Relaxed structures: P-4m2 AlInP2(100) [zincblende (110)] on Pnma SrZrO3(001)

2 cells of AlInP2(100) on 1 of SrZrO3(001), with [001] along [100]; the film is strained by +2.5% and +2.4% in the plane and −1.4% along its normal. The learned potential PET-MAD placed the film on the substrate, for up to three pairs of terminations. DFT then relaxed up to 6 Å on each side of the interface, with the rest of the substrate held and the rest of the film rigid, and the same atoms of each slab alone.

The interface (10 Al, 10 In, 42 O, 20 P, 14 Sr and 14 Zr atoms), relaxed in r2SCAN+rVV10:
110
Lattice="5.8258 0 0 0 8.203 0 0 0 51.84" pbc="T T F"
O 1.919 0.054 6.622
O 1.92 4.051 6.621
O 5.608 6.154 7.125
Sr 3.055 6.155 7.333
Sr 3.083 2.054 7.496
O 5.647 2.052 7.57
Zr 0.242 4.15 7.564
Zr 0.242 8.158 7.564
O 4.127 4.293 8.717
O 4.128 8.012 8.718
O 1.122 4.355 9.318
O 1.123 7.947 9.315
O 2.739 2.052 9.989
Zr 2.95 0.008 10.389
Sr 0.183 2.052 10.45
Zr 2.95 4.094 10.389
Sr 5.63 6.154 10.422
O 3.033 6.153 10.798
O 4.588 0.313 11.641
O 4.588 3.789 11.641
O 1.675 0.313 12.078
O 1.675 3.789 12.078
O 0.107 6.152 12.884
Zr 0 0 13.305
Sr 3.091 2.051 13.269
Zr 0 4.102 13.305
Sr 2.735 6.152 13.341
O 5.718 2.051 13.725
O 4.151 4.414 14.532
O 4.151 7.89 14.532
O 1.238 4.414 14.968
O 1.238 7.89 14.968
O 2.806 2.051 15.775
Zr 2.913 0 16.196
Sr 0.178 2.051 16.232
Zr 2.913 4.102 16.196
Sr 5.648 6.152 16.16
O 3.02 6.152 16.616
O 4.588 0.313 17.423
O 4.588 3.789 17.423
O 1.675 0.313 17.86
O 1.675 3.789 17.86
O 0.107 6.152 18.666
Zr 0 0 19.087
Sr 3.091 2.051 19.051
Zr 0 4.102 19.087
Sr 2.735 6.152 19.122
O 5.718 2.051 19.507
O 4.151 4.414 20.314
O 4.151 7.89 20.314
O 1.238 4.347 20.756
O 1.239 7.956 20.755
O 2.857 2.05 21.709
Sr 0.124 2.052 22.049
Zr 2.92 4.124 21.973
Sr 5.683 6.153 21.957
Zr 2.92 8.178 21.973
O 2.966 6.151 22.227
O 4.665 0.103 23.155
O 4.665 4.002 23.155
O 1.806 0.098 23.765
O 1.805 3.992 23.765
O 5.719 6.151 24.438
O 5.711 2.05 24.6
Sr 3.187 2.044 24.689
Sr 3.135 6.145 24.707
Zr 0.023 0.006 24.866
Zr 0.023 4.101 24.866
O 4.148 4.116 26.014
O 4.149 8.154 26.014
P 1.77 2.006 27.281
P 1.718 6.107 27.269
Al 3.126 4.075 27.476
Al 3.127 8.163 27.476
In 0.214 2.002 29.307
In 0.206 6.103 29.325
P 4.499 4.053 29.402
P 4.5 8.153 29.403
P 1.81 2.001 31.311
Al 3.117 4.05 31.346
P 1.816 6.103 31.313
Al 3.117 8.155 31.346
In 0.207 2 33.306
P 4.481 4.053 33.305
In 0.207 6.101 33.306
P 4.481 8.155 33.305
P 1.828 1.992 35.276
Al 3.124 4.046 35.277
P 1.828 6.094 35.276
Al 3.124 8.147 35.277
In 0.207 2 37.248
P 4.481 4.053 37.248
In 0.207 6.101 37.248
P 4.481 8.155 37.248
P 1.828 1.992 39.219
Al 3.124 4.046 39.219
P 1.828 6.094 39.219
Al 3.124 8.147 39.219
In 0.194 1.997 41.16
P 4.452 4.048 41.2
In 0.194 6.098 41.16
P 4.452 8.149 41.2
P 1.807 1.995 43.188
Al 3.099 4.046 43.212
P 1.807 6.096 43.188
Al 3.099 8.148 43.212
In 5.61 1.996 44.685
In 5.61 6.097 44.685
P 4.31 4.045 45.249
P 4.31 8.147 45.249

The strained slab of P-4m2 AlInP2(100) [zincblende (110)] alone (10 Al, 10 In and 20 P atoms), relaxed in r2SCAN+rVV10:
40
Lattice="5.8258 0 0 0 8.203 0 0 0 32" pbc="T T F"
P 1.745 1.991 6.95
P 1.746 6.092 6.951
Al 2.754 4.04 7.609
Al 2.753 8.143 7.609
In 0.227 1.99 9.023
In 0.228 6.091 9.023
P 4.513 4.041 9.167
P 4.513 8.142 9.168
P 1.807 1.989 11.078
Al 3.123 4.04 11.133
P 1.808 6.091 11.079
Al 3.123 8.142 11.133
In 0.218 1.986 13.082
P 4.492 4.04 13.081
In 0.218 6.088 13.082
P 4.492 8.141 13.081
P 1.838 1.979 15.053
Al 3.134 4.032 15.053
P 1.838 6.08 15.053
Al 3.134 8.134 15.053
In 0.218 1.986 17.024
P 4.492 4.04 17.024
In 0.218 6.088 17.024
P 4.492 8.141 17.024
P 1.838 1.979 18.995
Al 3.134 4.032 18.995
P 1.838 6.08 18.995
Al 3.134 8.134 18.995
In 0.204 1.983 20.936
In 0.204 6.085 20.936
P 4.463 4.034 20.976
P 4.463 8.136 20.976
P 1.817 1.981 22.964
Al 3.11 4.032 22.988
P 1.817 6.083 22.964
Al 3.11 8.134 22.988
In 5.621 1.982 24.461
In 5.621 6.083 24.461
P 4.32 4.032 25.025
P 4.32 8.133 25.025

The interface (10 Al, 10 In, 42 O, 20 P, 14 Sr and 14 Zr atoms), relaxed in r2SCAN+rVV10:
110
Lattice="5.8258 0 0 0 8.203 0 0 0 53.76" pbc="T T F"
O 1.919 0.054 7.41
O 1.92 4.051 7.409
O 5.608 6.154 7.913
Sr 3.055 6.155 8.121
Sr 3.083 2.054 8.284
O 5.647 2.052 8.358
Zr 0.242 4.15 8.352
Zr 0.242 8.158 8.352
O 4.127 4.293 9.505
O 4.128 8.012 9.506
O 1.122 4.355 10.106
O 1.123 7.947 10.103
O 2.739 2.052 10.777
Zr 2.95 0.008 11.177
Sr 0.183 2.052 11.238
Zr 2.95 4.094 11.177
Sr 5.63 6.154 11.21
O 3.033 6.153 11.586
O 4.588 0.313 12.429
O 4.588 3.789 12.429
O 1.675 0.313 12.866
O 1.675 3.789 12.866
O 0.107 6.152 13.672
Zr 0 0 14.093
Sr 3.091 2.051 14.057
Zr 0 4.102 14.093
Sr 2.735 6.152 14.129
O 5.718 2.051 14.514
O 4.151 4.414 15.32
O 4.151 7.89 15.32
O 1.238 4.414 15.757
O 1.238 7.89 15.757
O 2.806 2.051 16.563
Sr 5.648 6.152 16.948
Zr 2.913 0 16.984
Sr 0.178 2.051 17.02
Zr 2.913 4.102 16.984
O 3.02 6.152 17.404
O 4.588 0.313 18.211
O 4.588 3.789 18.211
O 1.675 0.313 18.648
O 1.675 3.789 18.648
O 0.107 6.152 19.454
Sr 3.091 2.051 19.839
Zr 0 0 19.875
Zr 0 4.102 19.875
Sr 2.735 6.152 19.91
O 5.718 2.051 20.295
O 4.151 4.414 21.102
O 4.151 7.89 21.102
O 1.246 4.358 21.548
O 1.246 7.945 21.547
O 2.868 2.05 22.459
Sr 5.649 6.152 22.701
Sr 0.139 2.05 22.809
Zr 2.909 4.118 22.776
Zr 2.909 8.184 22.776
O 2.987 6.151 23.081
O 4.727 0.103 23.868
O 4.727 3.998 23.868
O 1.865 0.163 24.579
O 1.865 3.933 24.579
O 0.13 6.151 25.211
O 5.753 2.049 25.452
Zr 5.797 4.102 25.566
Sr 2.955 6.148 25.593
Zr 5.797 8.201 25.566
Sr 3.132 2.046 25.668
O 4.169 4.186 26.715
O 4.17 8.105 26.714
P 1.716 2.027 28.366
P 1.648 6.129 28.361
In 3.202 4.11 28.631
In 3.202 8.154 28.631
Al 0.465 2.025 30.367
P 4.99 4.075 30.405
Al 0.449 6.126 30.387
P 4.99 8.177 30.405
P 1.801 2.023 32.37
In 3.356 4.07 32.38
P 1.808 6.125 32.372
In 3.356 8.179 32.38
Al 0.45 2.024 34.347
P 4.98 4.072 34.346
Al 0.45 6.126 34.347
P 4.98 8.174 34.346
P 1.808 2.032 36.318
In 3.359 4.08 36.318
P 1.808 6.133 36.318
In 3.359 8.181 36.318
Al 0.45 2.024 38.289
P 4.98 4.072 38.289
Al 0.45 6.126 38.289
P 4.98 8.174 38.289
P 1.808 2.032 40.26
In 3.359 4.08 40.261
P 1.808 6.133 40.26
In 3.359 8.181 40.261
Al 0.433 2.035 42.206
Al 0.433 6.137 42.206
P 4.952 4.086 42.257
P 4.952 8.187 42.257
P 1.831 2.032 44.164
P 1.831 6.134 44.164
In 3.367 4.083 44.304
In 3.367 8.184 44.304
Al 0.079 2.037 45.731
Al 0.079 6.139 45.731
P 4.888 4.085 46.369
P 4.888 8.186 46.369

The strained slab of P-4m2 AlInP2(100) [zincblende (110)] alone (10 Al, 10 In and 20 P atoms), relaxed in r2SCAN+rVV10:
40
Lattice="5.8258 0 0 0 8.203 0 0 0 32" pbc="T T F"
P 1.655 2.015 6.969
P 1.655 6.116 6.969
In 2.962 4.066 7.526
In 2.963 8.167 7.526
Al 0.456 2.015 9.006
P 4.979 4.065 9.032
Al 0.456 6.116 9.006
P 4.979 8.167 9.032
P 1.794 2.015 11.028
In 3.356 4.066 11.048
P 1.794 6.117 11.028
In 3.356 8.167 11.048
Al 0.456 2.015 13.005
P 4.985 4.063 13.005
Al 0.456 6.116 13.005
P 4.985 8.164 13.005
P 1.813 2.022 14.976
In 3.365 4.07 14.977
P 1.813 6.124 14.976
In 3.365 8.172 14.977
Al 0.456 2.015 16.948
P 4.985 4.063 16.948
Al 0.456 6.116 16.948
P 4.985 8.164 16.948
P 1.813 2.022 18.919
In 3.365 4.07 18.919
P 1.813 6.124 18.919
In 3.365 8.172 18.919
Al 0.439 2.026 20.864
P 4.958 4.076 20.916
Al 0.439 6.127 20.864
P 4.958 8.178 20.916
P 1.836 2.023 22.823
P 1.836 6.124 22.823
In 3.372 4.073 22.962
In 3.372 8.175 22.962
Al 0.085 2.028 24.389
Al 0.085 6.129 24.389
P 4.894 4.075 25.027
P 4.894 8.177 25.027

The interface (10 Al, 10 In, 42 O, 20 P, 14 Sr and 14 Zr atoms), relaxed in r2SCAN+rVV10:
110
Lattice="5.8258 0 0 0 8.203 0 0 0 51.84" pbc="T T F"
O 3.853 0.058 6.547
O 1.856 3.995 6.67
O 0.119 6.17 7.223
Sr 2.794 6.202 7.504
Sr 2.951 2.092 7.596
Zr 5.497 8.143 7.572
Zr 0.204 4.144 7.661
O 5.69 2.047 7.785
O 4.084 4.371 8.746
O 1.447 8.005 9.011
O 4.395 7.757 9.136
O 1.12 4.295 9.406
O 2.854 2.05 10.101
Sr 0.147 2.05 10.496
Zr 2.958 4.105 10.487
Sr 5.743 6.191 10.501
Zr 2.89 8.201 10.501
O 2.907 6.142 10.922
O 4.588 0.313 11.732
O 4.588 3.789 11.732
O 1.675 0.313 12.168
O 1.675 3.789 12.168
O 0.107 6.152 12.975
Zr 0 0 13.395
Sr 3.091 2.051 13.36
Zr 0 4.102 13.395
Sr 2.735 6.152 13.431
O 5.718 2.051 13.816
O 4.151 4.414 14.623
O 4.151 7.89 14.623
O 1.238 4.414 15.059
O 1.238 7.89 15.059
O 2.806 2.051 15.866
Zr 2.913 0 16.286
Sr 0.178 2.051 16.322
Zr 2.913 4.102 16.286
Sr 5.648 6.152 16.251
O 3.02 6.152 16.707
O 4.588 0.313 17.514
O 4.588 3.789 17.514
O 1.675 0.313 17.95
O 1.675 3.789 17.95
O 0.107 6.152 18.757
Sr 3.091 2.051 19.142
Zr 0 0 19.177
Zr 0 4.102 19.177
Sr 2.735 6.152 19.213
O 5.718 2.051 19.598
O 4.151 4.414 20.405
O 4.151 7.89 20.405
O 1.269 4.435 20.806
O 1.273 7.878 20.795
O 2.846 2.017 21.801
Zr 2.875 4.106 22.023
Sr 5.714 6.164 22.096
Zr 2.886 8.14 22.086
Sr 0.085 1.866 22.181
O 3.117 6.133 22.397
O 4.719 3.864 23.092
O 1.409 0.041 23.537
O 4.327 0.154 23.711
O 1.709 4.033 23.724
O 0.145 6.103 24.633
Sr 2.799 1.943 24.815
O 0.294 2.069 24.839
Zr 5.656 4.056 24.771
Sr 2.754 6.18 24.834
Zr 0.081 8.191 25.207
O 3.751 4.053 25.697
O 1.882 8.123 26.264
P 4.532 1.686 27.453
Al 3.706 4.033 27.478
P 4.57 6.352 27.454
Al 2.973 8.119 27.702
P 1.893 4.017 29.218
In 0.297 1.944 29.417
In 0.298 6.086 29.438
P 1.765 8.116 29.668
Al 3.153 4.012 31.347
P 4.508 2.003 31.399
P 4.5 6.026 31.407
Al 3.264 8.119 31.468
In 0.294 1.962 33.381
P 1.846 4.015 33.381
In 0.294 6.063 33.381
P 1.846 8.117 33.381
P 4.5 1.955 35.352
Al 3.203 4.008 35.352
P 4.5 6.056 35.352
Al 3.203 8.109 35.352
In 0.294 1.962 37.324
P 1.846 4.015 37.323
In 0.294 6.063 37.324
P 1.846 8.117 37.323
P 4.5 1.955 39.294
Al 3.203 4.008 39.294
P 4.5 6.056 39.294
Al 3.203 8.109 39.294
In 0.307 1.959 41.236
In 0.307 6.06 41.236
P 1.875 4.01 41.275
P 1.875 8.111 41.275
P 4.521 1.957 43.263
Al 3.228 4.008 43.288
P 4.521 6.059 43.263
Al 3.228 8.11 43.288
In 0.717 1.958 44.76
In 0.717 6.059 44.76
P 2.017 4.007 45.324
P 2.017 8.109 45.324
